Relaxed point defects in VCo2F6 (P42/mnm)

Each is one defect in a periodic cell, named by the atoms that it adds and removes. Nearby atoms may have rearranged, and its site needn't be the most stable one. Unless it was free, the lattice is the bulk crystal's, which may come from another functional.

One Co vacancy (Co19F60V10, net moment 2.5 μB), relaxed in r2SCAN+U:
89
Lattice="4.7285 -9.4569 0 9.4569 4.7285 0 23.6423 9.4569 9.6107" pbc="T T T"
F 7.982 -6.208 0.012
V 4.751 0.005 0.008
V 9.463 -0.014 -0.001
F 6.205 1.481 0.018
V 14.189 -4.726 0.067
F 13.206 -3.729 1.355
F 10.442 3.736 1.359
F 10.37 -5.655 1.599
F 8.527 -3.789 1.609
Co 7.093 -2.369 1.6
Co 11.816 -2.363 1.58
Co 16.528 -2.389 1.633
F 5.657 -0.948 1.629
F 10.387 -0.935 1.634
F 15.119 -0.917 1.604
F 8.521 0.915 1.609
F 13.255 0.933 1.634
Co 7.114 2.393 1.634
Co 11.822 2.36 1.591
F 13.271 5.66 1.618
F 15.71 -3.204 3.227
F 22.113 -1.525 3.231
F 12.731 -1.417 3.215
F 17.509 -1.398 3.225
Co 14.198 -0.021 3.202
Co 18.941 0.006 3.2
F 10.911 1.416 3.221
F 15.623 1.421 3.198
F 20.348 1.456 3.213
F 12.752 3.272 3.221
F 17.48 3.304 3.196
Co 14.156 4.721 3.216
Co 18.903 4.748 3.204
F 15.589 6.121 3.226
F 18 -3.792 4.833
V 16.549 -2.368 4.785
F 15.133 -0.898 4.822
F 19.826 -0.947 4.812
F 18.025 0.918 4.806
V 16.548 2.369 4.809
V 21.285 2.367 4.809
F 15.068 3.813 4.825
F 19.823 3.808 4.795
F 17.971 5.626 4.823
F 22.736 5.651 4.791
V 16.548 7.085 4.785
V 21.274 7.092 4.818
F 22.669 1.032 4.958
F 19.887 8.429 4.96
Co 23.637 -0.006 6.321
F 22.163 -1.454 6.404
Co 18.921 -0.008 6.395
F 25.131 1.427 6.406
F 20.309 1.476 6.394
F 17.462 3.322 6.431
F 26.946 3.274 6.399
F 22.162 3.351 6.398
Co 18.92 4.724 6.411
Co 23.634 4.745 6.404
F 20.398 6.112 6.412
F 25.061 6.181 6.432
F 22.25 7.991 6.418
Co 23.638 9.457 6.423
F 25.074 10.878 6.404
F 24.584 -0.925 7.98
Co 25.992 2.359 8.007
Co 30.736 2.364 8.013
F 24.555 3.788 7.964
F 29.287 3.783 7.99
F 32.132 5.635 7.966
F 22.713 5.674 8.006
F 27.446 5.666 7.965
Co 21.275 7.104 8.022
Co 26.015 7.094 8.024
Co 30.739 7.086 8.003
F 29.318 8.529 7.995
F 27.451 10.395 7.997
F 27.472 0.912 8.072
F 24.553 8.549 8.077
F 29.812 1.428 9.602
F 26.855 3.329 9.577
V 28.358 4.739 9.605
V 33.076 4.722 9.588
F 29.831 6.181 9.605
F 34.49 6.223 9.582
F 26.976 7.962 9.595
F 31.637 7.997 9.605
F 34.606 10.854 9.591
F 31.666 12.763 9.608
